Relaxed point defects in La3Sc5O12 (Ia-3d)

Each is one defect in a periodic cell, named by the atoms that it adds and removes. Nearby atoms may have rearranged, and its site needn't be the most stable one. Unless it was free, the lattice is the bulk crystal's, which may come from another functional.

V in place of one Sc atom (La12O48Sc19V, charge -2, atomic moments summing to 1.9 μB), loosely relaxed in r2SCAN:
80
Lattice="6.5796 6.5796 -6.5796 6.5796 6.5796 6.5796 6.5796 -6.5796 -6.5796" pbc="T T T"
O 12.802 0.726 -11.188
Sc 11.516 0 -9.87
Sc 9.869 3.287 -9.869
O 14.491 2.573 -9.492
O 10.222 1.315 -9.145
Sc 13.16 3.291 -8.222
O 9.152 3.651 -7.893
O 8.541 -0.372 -7.298
O 7.297 -4.603 -6.942
O 12.444 1.969 -6.941
O 13.877 4.614 -6.933
Sc 9.869 -1.647 -6.579
La 9.868 1.644 -6.591
Sc 9.879 4.93 -6.573
La 16.444 4.944 -6.57
Sc 13.149 6.581 -6.565
O 7.297 1.967 -6.229
O 11.182 -0.353 -5.862
O 8.554 6.219 -5.871
O 15.12 6.955 -5.865
O 9.153 -2.937 -5.258
O 15.734 2.929 -5.268
O 10.6 3.628 -5.269
La 6.584 -3.304 -4.931
Sc 6.58 3.29 -4.94
La 13.149 3.305 -4.931
O 6.937 -0.717 -4.608
O 13.52 0.721 -4.609
O 12.772 5.872 -4.591
O 9.518 1.314 -4.007
O 16.802 5.264 -4.016
O 10.25 7.877 -3.997
O 7.91 4.004 -3.667
O 14.476 9.159 -3.652
O 5.267 2.572 -3.647
La 4.93 -0.002 -3.289
Sc 8.225 -0.001 -3.29
La 11.526 0 -3.29
Sc 9.88 3.305 -3.292
Sc 16.449 3.293 -3.291
La 8.276 6.578 -3.292
V 11.516 6.58 -3.29
La 14.747 6.58 -3.295
Sc 9.88 9.853 -3.29
O 5.267 -2.573 -2.935
O 11.843 2.562 -2.93
O 14.475 3.999 -2.93
O 9.519 -1.316 -2.574
O 2.937 1.317 -2.572
O 10.251 5.28 -2.584
O 6.937 0.718 -1.974
O 6.223 5.852 -1.973
O 12.773 7.288 -1.99
La 13.15 9.858 -1.658
La 6.584 3.302 -1.647
Sc 13.15 3.299 -1.641
O 9.152 2.938 -1.325
O 4.005 3.65 -1.319
O 10.598 9.532 -1.31
O 4.607 -0.361 -0.73
O 11.183 0.356 -0.72
O 8.556 6.936 -0.711
O 12.431 4.601 -0.336
Sc 0.001 0.001 0.001
La 3.299 1.632 0.014
Sc 9.869 1.649 -0.003
La 9.879 4.941 -0.014
Sc 6.581 6.579 -0.003
Sc 13.149 6.578 -0.016
Sc 9.878 8.227 -0.009
O 5.849 1.979 0.335
O 7.296 4.603 0.363
O 12.441 11.189 0.358
O 11.186 6.939 0.73
O 10.586 2.929 1.318
Sc 6.57 3.28 1.641
O 9.516 5.263 2.569
O 5.261 4.019 2.925
Sc 8.226 6.58 3.289
O 6.941 5.861 4.607

V in place of one Sc atom (La12O48Sc19V, charge -1, atomic moments summing to 2.7 μB), loosely relaxed in r2SCAN:
80
Lattice="6.5796 6.5796 -6.5796 6.5796 6.5796 6.5796 6.5796 -6.5796 -6.5796" pbc="T T T"
O 12.807 0.76 -11.153
Sc 11.521 0.004 -9.879
O 14.476 2.579 -9.514
O 10.219 1.312 -9.151
Sc 13.161 3.295 -8.227
O 9.15 3.636 -7.895
O 8.56 -0.348 -7.302
O 7.34 -4.574 -6.934
O 12.443 1.979 -6.935
O 13.871 4.602 -6.93
Sc 9.875 -1.641 -6.58
La 9.876 1.65 -6.576
Sc 9.863 4.937 -6.577
La 16.504 4.955 -6.581
O 7.306 1.982 -6.231
O 11.183 -0.344 -5.872
O 15.141 6.932 -5.858
O 8.587 6.223 -5.824
O 9.158 -2.931 -5.268
O 15.732 2.938 -5.266
O 10.592 3.64 -5.265
La 6.579 -3.345 -4.954
Sc 6.577 3.299 -4.94
La 13.164 3.293 -4.939
O 6.929 -0.708 -4.604
O 13.514 0.727 -4.601
O 12.807 5.859 -4.603
O 9.518 1.314 -4.011
O 16.798 5.267 -4.011
O 10.226 7.893 -4.004
O 5.268 2.57 -3.64
O 7.894 4.008 -3.636
O 14.475 9.149 -3.645
Sc 3.291 -3.29 -3.292
La 4.936 -0.006 -3.291
Sc 8.225 -0.001 -3.294
Sc 3.291 3.291 -3.29
Sc 9.872 3.289 -3.29
La 8.206 6.579 -3.347
Sc 11.516 6.58 -3.288
La 14.801 6.583 -3.294
La 11.537 0.001 -3.238
O 5.266 -2.57 -2.941
O 11.849 2.571 -2.944
O 14.473 4.01 -2.94
O 9.515 -1.313 -2.58
O 2.944 1.314 -2.571
O 10.223 5.266 -2.572
O 6.932 0.72 -1.98
O 6.229 5.853 -1.982
O 12.813 7.29 -1.979
La 6.576 3.288 -1.64
Sc 13.164 3.281 -1.639
La 13.161 9.926 -1.635
O 9.149 2.939 -1.316
O 4.008 3.643 -1.314
O 10.584 9.513 -1.316
O 11.156 0.354 -0.76
O 4.6 -0.354 -0.726
O 8.56 6.926 -0.712
O 12.436 4.6 -0.352
V 0.002 -0.001 -0.002
Sc 6.58 -0.001 -0.001
La 3.238 1.623 -0.001
Sc 9.88 1.639 -0.007
La 9.869 4.933 -0.006
Sc 6.582 6.58 -0.002
Sc 13.16 6.581 -0.002
Sc 9.866 8.225 -0.002
O 5.87 1.976 0.347
O 7.301 4.602 0.351
O 12.404 11.152 0.352
O 11.181 6.932 0.719
O 10.59 2.941 1.311
Sc 6.58 3.285 1.642
O 9.521 5.266 2.567
O 5.265 4.003 2.928
Sc 3.292 3.29 3.287
Sc 8.222 6.576 3.296
O 6.936 5.82 4.569

V in place of one Sc atom (La12O48Sc19V, charge +2), loosely relaxed in r2SCAN:
80
Lattice="6.5796 6.5796 -6.5796 6.5796 6.5796 6.5796 6.5796 -6.5796 -6.5796" pbc="T T T"
O 12.835 0.739 -11.153
Sc 11.516 0 -9.87
Sc 9.866 3.272 -9.844
O 14.534 2.549 -9.504
O 10.19 1.28 -9.133
Sc 13.189 3.3 -8.226
O 9.153 3.667 -7.874
O 8.497 -0.363 -7.324
O 7.297 -4.583 -6.957
O 12.476 1.946 -6.975
O 13.826 4.616 -6.867
Sc 6.585 -6.554 -6.561
Sc 9.841 -1.643 -6.571
La 9.864 1.646 -6.616
Sc 9.889 4.944 -6.551
Sc 6.558 -0.044 -6.511
La 16.441 4.942 -6.542
O 7.245 1.965 -6.298
O 11.171 -0.347 -5.889
O 8.602 6.281 -5.822
O 15.076 6.947 -5.84
O 9.205 -3.003 -5.254
O 15.737 2.912 -5.287
O 10.623 3.606 -5.283
La 13.171 3.18 -4.953
La 6.586 -3.327 -4.929
Sc 6.61 3.281 -4.936
O 6.946 -0.729 -4.607
O 13.517 0.709 -4.618
O 12.573 6.01 -4.526
O 9.505 1.313 -4.019
O 16.772 5.298 -4.027
O 10.453 7.812 -3.857
O 7.953 4.03 -3.655
O 5.279 2.598 -3.64
O 14.429 9.109 -3.587
La 4.932 -0.002 -3.289
Sc 8.224 -0.001 -3.289
La 11.523 0 -3.29
Sc 9.892 3.219 -3.335
Sc 16.446 3.308 -3.315
La 8.203 6.58 -3.293
V 11.515 6.579 -3.292
La 14.814 6.579 -3.296
Sc 9.892 -3.219 -3.247
O 14.428 4.047 -2.994
O 5.278 -2.598 -2.942
O 11.854 2.536 -2.948
O 10.453 5.346 -2.724
O 9.507 -1.314 -2.561
O 2.936 1.327 -2.581
O 12.573 7.147 -2.056
O 6.945 0.731 -1.975
O 6.256 5.841 -2.007
Sc 13.141 3.319 -1.656
La 6.586 3.327 -1.646
La 13.169 9.982 -1.638
O 9.204 3.004 -1.329
O 3.973 3.682 -1.342
O 10.622 9.554 -1.296
O 4.597 -0.345 -0.756
O 8.603 6.874 -0.761
O 11.172 0.35 -0.692
O 12.407 4.586 -0.316
Sc 6.559 0.043 -0.07
La 3.28 1.656 -0.107
Sc 9.841 1.645 -0.011
Sc 6.584 6.554 -0.019
Sc 9.888 8.213 -0.031
La 9.859 4.917 0.111
O 5.827 1.993 0.316
O 7.296 4.583 0.377
O 12.475 11.211 0.39
O 11.176 6.923 0.755
O 10.555 2.896 1.342
Sc 6.562 3.259 1.655
O 9.515 5.253 2.581
O 5.273 4.045 2.943
Sc 8.225 6.58 3.29
O 6.937 5.872 4.618

V in place of one Sc atom (La12O48Sc19V, atomic moments summing to 1.8 μB), loosely relaxed in r2SCAN:
80
Lattice="6.5796 6.5796 -6.5796 6.5796 6.5796 6.5796 6.5796 -6.5796 -6.5796" pbc="T T T"
O 12.816 0.73 -11.177
Sc 11.517 0 -9.87
Sc 9.865 3.283 -9.864
O 14.492 2.567 -9.51
O 10.211 1.304 -9.141
Sc 13.171 3.294 -8.224
O 9.151 3.649 -7.887
O 8.538 -0.358 -7.305
O 7.3 -4.598 -6.942
O 12.455 1.971 -6.943
O 13.865 4.605 -6.906
Sc 9.858 -1.645 -6.576
La 9.865 1.647 -6.591
Sc 9.88 4.933 -6.571
La 16.442 4.94 -6.568
O 7.286 1.973 -6.254
O 11.178 -0.35 -5.873
O 8.573 6.239 -5.857
O 15.117 6.943 -5.858
O 9.165 -2.964 -5.265
O 15.732 2.93 -5.274
O 10.608 3.616 -5.283
La 6.586 -3.303 -4.936
Sc 6.592 3.287 -4.938
La 13.148 3.28 -4.93
O 6.937 -0.72 -4.607
O 13.509 0.72 -4.604
O 12.737 5.915 -4.585
O 9.514 1.315 -4.01
O 16.791 5.275 -4.019
O 10.289 7.872 -3.955
O 7.914 4.013 -3.653
O 5.271 2.582 -3.643
O 14.457 9.144 -3.628
La 4.946 -0.002 -3.289
Sc 8.224 0 -3.289
La 11.506 0.001 -3.29
Sc 9.888 3.292 -3.302
Sc 16.445 3.298 -3.297
La 8.264 6.579 -3.293
V 11.515 6.579 -3.291
La 14.759 6.579 -3.294
Sc 9.888 9.866 -3.28
O 14.457 4.015 -2.951
O 5.273 -2.584 -2.941
O 11.852 2.552 -2.936
O 9.515 -1.316 -2.571
O 2.942 1.314 -2.572
O 10.288 5.286 -2.626
O 6.936 0.721 -1.974
O 6.237 5.85 -1.983
O 12.738 7.243 -1.996
La 6.586 3.303 -1.653
Sc 13.15 3.3 -1.644
La 13.148 9.878 -1.649
O 9.163 2.964 -1.317
O 3.995 3.652 -1.318
O 10.605 9.544 -1.297
O 4.599 -0.356 -0.739
O 11.178 0.352 -0.708
O 8.574 6.917 -0.726
O 12.423 4.587 -0.326
Sc 0.006 0.006 0.007
Sc 6.562 0.011 0.003
La 3.302 1.637 -0.01
Sc 9.859 1.648 -0.005
La 9.882 4.936 0.009
Sc 6.586 6.574 -0.008
Sc 13.141 6.568 -0.004
Sc 9.879 8.225 -0.011
O 5.844 1.995 0.323
O 7.298 4.596 0.359
O 12.453 11.188 0.361
O 11.178 6.934 0.738
O 10.575 2.927 1.319
Sc 6.571 3.279 1.645
O 9.521 5.266 2.569
O 5.272 4.027 2.935
Sc 8.225 6.58 3.29
O 6.929 5.859 4.602

V in place of one Sc atom (La12O48Sc19V, charge +1, atomic moments summing to 0.9 μB), loosely relaxed in r2SCAN:
80
Lattice="6.5796 6.5796 -6.5796 6.5796 6.5796 6.5796 6.5796 -6.5796 -6.5796" pbc="T T T"
O 12.826 0.733 -11.171
Sc 11.519 -0.002 -9.873
Sc 9.87 3.276 -9.858
O 14.514 2.559 -9.509
O 10.209 1.294 -9.138
Sc 13.181 3.297 -8.227
O 9.154 3.659 -7.885
O 8.523 -0.365 -7.312
O 7.301 -4.592 -6.954
O 12.468 1.957 -6.964
O 13.846 4.611 -6.884
Sc 6.585 -6.565 -6.572
Sc 9.855 -1.648 -6.575
Sc 6.562 -0.033 -6.56
La 9.87 1.643 -6.61
Sc 9.886 4.937 -6.562
La 16.446 4.946 -6.56
O 7.264 1.967 -6.289
O 11.177 -0.351 -5.88
O 15.101 6.945 -5.856
O 8.582 6.255 -5.849
O 9.19 -2.992 -5.263
O 15.739 2.921 -5.286
O 10.621 3.608 -5.289
La 6.585 -3.321 -4.932
La 13.164 3.222 -4.947
Sc 6.6 3.278 -4.943
O 6.944 -0.721 -4.615
O 13.517 0.716 -4.613
O 12.68 5.988 -4.54
O 9.513 1.317 -4.015
O 16.789 5.282 -4.03
O 10.351 7.816 -3.893
O 7.932 4.014 -3.66
O 5.277 2.583 -3.646
O 14.45 9.132 -3.614
La 4.938 -0.004 -3.29
Sc 8.227 -0.001 -3.292
La 11.523 0.001 -3.295
Sc 9.893 3.264 -3.324
Sc 16.448 3.301 -3.31
La 8.23 6.575 -3.295
V 11.517 6.578 -3.296
La 14.801 6.58 -3.297
Sc 9.894 9.892 -3.264
O 14.448 4.025 -2.977
O 5.278 -2.588 -2.944
O 11.854 2.55 -2.946
O 10.352 5.338 -2.699
O 9.514 -1.322 -2.576
O 2.943 1.318 -2.576
O 12.68 7.165 -2.054
O 6.943 0.721 -1.976
O 6.246 5.841 -1.997
La 6.589 3.313 -1.654
Sc 13.149 3.309 -1.653
La 13.163 9.934 -1.653
O 9.189 2.987 -1.328
O 3.986 3.664 -1.335
O 10.619 9.549 -1.298
O 4.602 -0.353 -0.745
O 11.178 0.35 -0.713
O 8.587 6.894 -0.739
O 12.417 4.58 -0.321
La 3.29 1.642 -0.066
Sc 6.561 0.028 -0.026
Sc 9.856 1.646 -0.015
Sc 6.587 6.563 -0.017
Sc 9.886 8.217 -0.027
La 9.872 4.921 0.059
O 5.834 1.996 0.313
O 7.3 4.589 0.365
O 12.467 11.198 0.371
O 11.181 6.926 0.737
O 10.568 2.908 1.328
Sc 6.57 3.266 1.645
O 9.52 5.26 2.566
O 5.272 4.03 2.932
Sc 8.228 6.579 3.287
O 6.936 5.859 4.605

Nb in place of one Sc atom (La12NbO48Sc19, charge +2), loosely relaxed in r2SCAN:
80
Lattice="6.5796 6.5796 -6.5796 6.5796 6.5796 6.5796 6.5796 -6.5796 -6.5796" pbc="T T T"
O 12.822 0.732 -11.159
Sc 11.514 0 -9.87
Sc 9.869 3.278 -9.85
O 14.504 2.555 -9.521
O 10.208 1.291 -9.135
Sc 13.171 3.296 -8.231
O 9.143 3.655 -7.884
O 8.525 -0.345 -7.317
O 12.464 1.956 -6.959
O 7.306 -4.593 -6.947
O 13.85 4.607 -6.898
Sc 6.581 -6.56 -6.568
Sc 9.857 -1.638 -6.577
La 9.874 1.654 -6.598
Sc 9.875 4.943 -6.572
La 16.45 4.934 -6.558
Sc 6.58 -0.029 -6.502
O 7.27 1.972 -6.263
O 11.179 -0.347 -5.872
O 8.587 6.263 -5.824
O 15.104 6.93 -5.849
O 9.18 -2.969 -5.264
O 15.725 2.923 -5.277
O 10.601 3.643 -5.263
La 13.173 3.198 -4.951
La 6.577 -3.311 -4.939
Sc 6.592 3.285 -4.932
O 6.939 -0.733 -4.598
O 13.521 0.715 -4.618
O 12.684 5.915 -4.579
O 9.508 1.304 -4.023
O 16.792 5.287 -4.026
O 10.344 7.871 -3.96
O 5.27 2.581 -3.64
O 7.924 4.022 -3.639
O 14.442 9.109 -3.604
Sc 9.868 -3.207 -3.263
La 4.923 -0.002 -3.288
Sc 8.222 -0.001 -3.289
La 11.527 0.002 -3.29
Sc 9.869 3.209 -3.319
Sc 16.45 3.303 -3.31
La 8.159 6.579 -3.292
Nb 11.508 6.577 -3.291
La 14.885 6.574 -3.3
O 11.85 2.549 -2.951
O 14.442 4.047 -2.975
O 5.269 -2.582 -2.943
O 9.51 -1.305 -2.557
O 2.93 1.327 -2.578
O 10.343 5.288 -2.622
O 6.938 0.735 -1.984
O 6.243 5.848 -2.001
O 12.685 7.246 -2.005
Sc 13.154 3.297 -1.656
La 6.577 3.312 -1.642
La 13.175 9.967 -1.627
O 9.177 2.97 -1.32
O 3.988 3.669 -1.334
O 10.599 9.517 -1.317
O 8.588 6.892 -0.757
O 4.6 -0.342 -0.74
O 11.181 0.349 -0.709
O 12.43 4.605 -0.354
Sc 6.58 0.027 -0.081
La 3.276 1.659 -0.097
Sc 9.859 1.641 -0.006
Sc 6.579 6.56 -0.012
Sc 9.875 8.214 -0.01
La 9.857 4.911 0.095
O 5.851 1.975 0.354
O 7.306 4.594 0.366
O 12.46 11.204 0.378
O 11.179 6.919 0.739
O 10.569 2.91 1.335
Sc 6.577 3.283 1.655
O 9.508 5.253 2.575
O 5.27 4.029 2.95
Sc 8.224 6.58 3.29
O 6.94 5.866 4.616

Nb in place of one Sc atom (La12NbO48Sc19, atomic moments summing to 1.8 μB), loosely relaxed in r2SCAN:
80
Lattice="6.5796 6.5796 -6.5796 6.5796 6.5796 6.5796 6.5796 -6.5796 -6.5796" pbc="T T T"
O 12.81 0.763 -11.157
Sc 11.516 0.005 -9.867
O 14.474 2.573 -9.516
O 10.22 1.312 -9.142
Sc 13.159 3.292 -8.229
O 9.154 3.646 -7.893
O 8.56 -0.349 -7.301
O 7.342 -4.563 -6.922
O 12.444 1.977 -6.935
O 13.881 4.6 -6.931
Sc 9.873 -1.643 -6.581
Sc 6.581 0.001 -6.582
La 9.875 1.655 -6.579
Sc 9.879 4.931 -6.578
La 16.444 4.933 -6.577
O 7.305 1.975 -6.227
O 11.183 -0.347 -5.859
O 15.134 6.934 -5.86
O 8.584 6.231 -5.833
O 9.155 -2.931 -5.268
O 15.728 2.938 -5.268
O 10.603 3.641 -5.267
La 6.579 -3.285 -4.934
Sc 6.576 3.285 -4.936
La 13.159 3.291 -4.932
O 6.931 -0.72 -4.604
O 13.517 0.723 -4.605
O 12.806 5.86 -4.604
O 9.521 1.312 -4.012
O 16.808 5.269 -4.009
O 10.223 7.891 -4.008
O 5.268 2.56 -3.641
O 7.892 4.006 -3.648
O 14.474 9.146 -3.645
Sc 3.291 -3.29 -3.292
La 4.933 -0.002 -3.288
Sc 8.227 0 -3.292
La 11.517 0.006 -3.295
Sc 3.292 3.291 -3.291
Sc 9.872 3.29 -3.292
La 8.223 6.574 -3.29
Sc 11.515 6.579 -3.291
La 14.806 6.579 -3.295
O 5.268 -2.567 -2.942
O 11.85 2.573 -2.934
O 14.475 4.02 -2.941
O 9.519 -1.311 -2.572
O 2.936 1.313 -2.573
O 10.219 5.268 -2.57
O 6.935 0.721 -1.979
O 6.227 5.857 -1.977
O 12.811 7.303 -1.98
La 13.165 9.864 -1.653
La 6.579 3.291 -1.647
Sc 13.165 3.297 -1.647
O 9.138 2.939 -1.318
O 4.011 3.641 -1.313
O 10.584 9.51 -1.317
O 4.607 -0.355 -0.725
O 11.156 0.349 -0.75
O 8.559 6.928 -0.725
O 12.437 4.607 -0.355
Nb 0.001 0 -0.002
Sc 6.58 -0.001 -0.001
La 3.297 1.644 -0.002
Sc 9.862 1.648 -0.006
La 9.87 4.928 -0.004
Sc 6.582 6.579 -0.001
Sc 9.868 8.224 -0.001
O 5.859 1.979 0.348
O 12.398 11.141 0.336
O 7.3 4.602 0.352
O 11.182 6.932 0.719
O 10.586 2.934 1.309
Sc 6.58 3.289 1.645
O 9.522 5.266 2.558
O 5.268 4.009 2.933
Sc 3.291 3.29 3.288
Sc 8.23 6.575 3.284
O 6.932 5.821 4.573

Nb in place of one Sc atom (La12NbO48Sc19, charge -2, atomic moments summing to 1.8 μB), loosely relaxed in r2SCAN:
80
Lattice="6.5796 6.5796 -6.5796 6.5796 6.5796 6.5796 6.5796 -6.5796 -6.5796" pbc="T T T"
O 12.786 0.738 -11.237
Sc 11.521 0.024 -9.911
O 14.452 2.57 -9.512
O 10.225 1.322 -9.163
Sc 13.149 3.299 -8.218
O 9.12 3.609 -7.887
O 8.569 -0.353 -7.311
O 12.437 1.997 -6.916
O 13.887 4.603 -6.935
O 7.561 -4.456 -6.667
Sc 9.897 -1.625 -6.571
Sc 13.165 0.02 -6.564
La 9.854 1.661 -6.582
La 16.508 4.943 -6.589
Sc 9.817 4.968 -6.613
O 7.277 1.929 -6.225
O 11.191 -0.31 -5.869
O 15.151 6.923 -5.858
O 8.641 6.275 -5.732
O 15.74 2.958 -5.258
O 10.535 3.675 -5.302
O 9.204 -2.843 -5.208
Sc 6.581 3.304 -4.973
La 6.563 -3.274 -4.937
La 13.17 3.3 -4.922
O 6.926 -0.741 -4.61
O 13.548 0.72 -4.603
O 12.824 5.85 -4.608
O 9.467 1.339 -4.029
O 16.788 5.279 -3.998
O 10.247 7.901 -3.977
O 5.279 2.589 -3.67
O 7.863 4.03 -3.654
O 14.464 9.096 -3.648
Sc 9.871 -3.271 -3.289
La 4.901 -0.002 -3.297
Sc 8.233 -0.019 -3.304
Sc 3.301 3.289 -3.273
Sc 9.845 3.31 -3.317
Sc 11.498 6.534 -3.299
La 8.206 6.621 -3.332
La 14.809 6.568 -3.28
La 11.541 0.088 -3.245
O 11.788 2.663 -3.018
O 5.233 -2.555 -2.9
O 14.472 3.938 -2.91
O 3.035 1.351 -2.551
O 10.166 5.282 -2.556
O 9.514 -1.308 -2.524
O 6.934 0.705 -1.996
O 6.223 5.899 -1.991
O 12.793 7.22 -1.983
La 6.584 3.307 -1.672
La 13.1 9.805 -1.656
Sc 13.217 3.032 -1.644
O 9.133 2.933 -1.321
O 4.065 3.676 -1.305
O 10.576 9.497 -1.294
O 11.139 0.372 -0.767
O 4.618 -0.359 -0.705
O 8.553 6.954 -0.703
O 12.456 4.501 -0.391
Sc 6.598 -0.009 -0.014
La 3.338 1.669 0.034
Sc 9.865 1.654 0.001
La 9.854 4.937 -0.019
Sc 13.162 6.501 -0.02
Sc 9.864 8.222 0.03
O 5.919 1.978 0.334
O 7.304 4.612 0.323
O 12.421 11.184 0.329
O 11.182 6.892 0.7
O 10.537 2.975 1.318
Sc 6.604 3.297 1.638
O 9.482 5.312 2.651
O 5.223 3.909 2.87
Sc 9.831 3.323 3.305
Sc 8.146 6.646 3.471
O 6.808 5.496 4.431
Nb 6.727 6.68 6.313

Nb in place of one Sc atom (La12NbO48Sc19, charge -1, atomic moments summing to 0.9 μB), loosely relaxed in r2SCAN:
80
Lattice="6.5796 6.5796 -6.5796 6.5796 6.5796 6.5796 6.5796 -6.5796 -6.5796" pbc="T T T"
O 12.792 0.718 -11.262
Sc 11.517 0.021 -9.922
O 14.458 2.574 -9.518
O 10.226 1.319 -9.171
Sc 13.156 3.293 -8.214
O 9.149 3.604 -7.873
O 8.569 -0.349 -7.311
O 12.441 1.995 -6.908
O 13.889 4.607 -6.936
O 7.46 -4.505 -6.657
Sc 9.895 -1.626 -6.576
Sc 13.165 0.016 -6.572
La 9.86 1.649 -6.579
Sc 9.884 4.936 -6.619
La 16.492 4.936 -6.58
O 7.274 1.932 -6.219
O 11.194 -0.32 -5.861
O 8.562 6.208 -5.894
O 15.155 6.921 -5.862
O 15.74 2.961 -5.266
O 10.567 3.665 -5.284
O 9.198 -2.863 -5.225
Sc 6.577 3.311 -4.969
La 6.556 -3.24 -4.922
La 13.167 3.308 -4.92
O 6.927 -0.737 -4.606
O 13.544 0.703 -4.591
O 12.821 5.852 -4.61
O 9.491 1.326 -4.021
O 16.785 5.275 -4.005
O 10.217 7.88 -4.019
O 5.272 2.589 -3.67
O 7.869 4.03 -3.657
O 14.461 9.108 -3.643
Sc 9.872 -3.27 -3.294
La 4.906 0.01 -3.298
Sc 8.233 -0.013 -3.297
La 11.54 0.09 -3.266
Sc 3.297 3.292 -3.277
Sc 9.849 3.306 -3.307
Sc 11.496 6.542 -3.306
La 8.198 6.606 -3.337
La 14.808 6.568 -3.277
O 11.792 2.641 -3.01
O 5.237 -2.554 -2.893
O 14.468 3.935 -2.905
O 10.166 5.284 -2.57
O 9.537 -1.289 -2.519
O 3.004 1.351 -2.533
O 6.939 0.72 -1.994
O 6.222 5.903 -2.002
O 12.788 7.229 -1.984
La 6.581 3.303 -1.669
Sc 13.2 3.054 -1.645
La 13.102 9.777 -1.649
O 9.137 2.935 -1.316
O 4.054 3.663 -1.304
O 10.576 9.495 -1.304
O 4.625 -0.337 -0.716
O 11.217 0.429 -0.723
O 8.55 6.952 -0.723
O 12.458 4.511 -0.395
Sc 6.601 0.002 -0.014
La 3.326 1.669 0.016
Sc 9.859 1.666 0.015
La 9.852 4.943 -0.022
Sc 13.16 6.508 -0.019
Sc 9.86 8.219 0.02
O 5.903 1.984 0.344
O 7.306 4.612 0.322
O 12.426 11.194 0.32
O 11.177 6.893 0.701
O 10.54 2.981 1.321
Sc 6.598 3.305 1.642
O 9.478 5.317 2.664
O 5.24 3.945 2.899
Sc 9.835 3.321 3.308
Sc 8.152 6.643 3.462
O 6.895 5.515 4.57
Nb 6.687 6.674 6.321

Nb in place of one Sc atom (La12NbO48Sc19, charge +1, atomic moments summing to 0.9 μB), loosely relaxed in r2SCAN:
80
Lattice="6.5796 6.5796 -6.5796 6.5796 6.5796 6.5796 6.5796 -6.5796 -6.5796" pbc="T T T"
O 12.803 0.671 -11.264
Sc 11.512 -0.003 -9.874
O 14.462 2.556 -9.533
O 10.232 1.309 -9.157
Sc 13.159 3.285 -8.227
O 9.145 3.645 -7.895
O 8.56 -0.343 -7.308
O 7.278 -4.611 -6.919
O 12.442 1.977 -6.928
O 13.889 4.602 -6.94
Sc 9.87 -1.639 -6.586
La 9.877 1.651 -6.584
Sc 9.876 4.925 -6.582
La 16.421 4.927 -6.584
O 7.297 1.973 -6.224
O 11.183 -0.349 -5.851
O 8.542 6.216 -5.862
O 15.141 6.928 -5.868
O 9.15 -2.933 -5.272
O 15.729 2.944 -5.271
O 10.594 3.641 -5.268
La 6.583 -3.232 -4.929
Sc 6.587 3.287 -4.93
La 13.16 3.294 -4.938
O 6.933 -0.731 -4.605
O 13.515 0.706 -4.595
O 12.812 5.853 -4.604
O 9.522 1.305 -4.01
O 16.811 5.268 -4.011
O 10.222 7.887 -4.015
O 5.267 2.568 -3.646
O 7.894 4.009 -3.642
O 14.471 9.147 -3.642
Sc 3.292 -3.29 -3.292
La 4.932 0.002 -3.288
Sc 8.22 0.001 -3.286
La 11.5 0.01 -3.324
Sc 3.291 3.291 -3.291
Sc 9.872 3.289 -3.291
La 8.24 6.57 -3.259
Sc 11.521 6.578 -3.295
La 14.806 6.574 -3.298
O 5.272 -2.568 -2.944
O 11.848 2.569 -2.939
O 14.474 4.011 -2.935
O 9.519 -1.308 -2.568
O 2.931 1.313 -2.571
O 10.217 5.275 -2.573
O 6.926 0.727 -1.979
O 6.228 5.874 -1.986
O 12.808 7.313 -1.979
Sc 13.153 3.293 -1.651
La 13.16 9.813 -1.659
La 6.58 3.288 -1.644
O 9.147 2.938 -1.314
O 4.012 3.638 -1.31
O 10.591 9.514 -1.312
O 4.6 -0.35 -0.716
O 11.201 0.362 -0.722
O 8.559 6.93 -0.732
O 12.445 4.609 -0.359
Nb 0.002 0 -0.002
Sc 6.58 0 -0.001
La 3.32 1.653 0.002
Sc 9.866 1.652 -0.002
La 9.868 4.931 0.002
Sc 6.582 6.58 -0.001
Sc 13.16 6.58 -0.002
Sc 9.87 8.222 0.004
O 7.302 4.603 0.345
O 12.465 11.19 0.336
O 5.852 1.977 0.356
O 11.181 6.928 0.724
O 10.597 2.934 1.311
Sc 6.582 3.295 1.643
O 9.508 5.269 2.573
O 5.279 4.025 2.948
Sc 3.292 3.29 3.287
Sc 8.232 6.583 3.292
O 6.94 5.91 4.681
